Relaxed crystal structures

Fe2UO6 (P-31m), relaxed in r2SCAN+U:
{"group": "P-31m", "cell": {"a": 5.071, "c": 4.67}, "sites": [["U", "1a", 0, 0, 0], ["Fe", "2d", "1/3", "2/3", 0.5], ["O", "6k", 0.3361, 0, 0.2632]]}

SrFe2O4 (R-3m), relaxed in r2SCAN+U:
{"group": "R-3m", "cell": {"a": 6.037, "c": 17.666}, "sites": [["Sr", "6c", 0, 0, 0.1707], ["Fe", "3a", 0, 0, 0], ["Fe", "9e", 0.5, 0, 0], ["O", "6c", 0, 0, 0.3874], ["O", "18h", 0.8366, 0.1634, 0.0643]]}
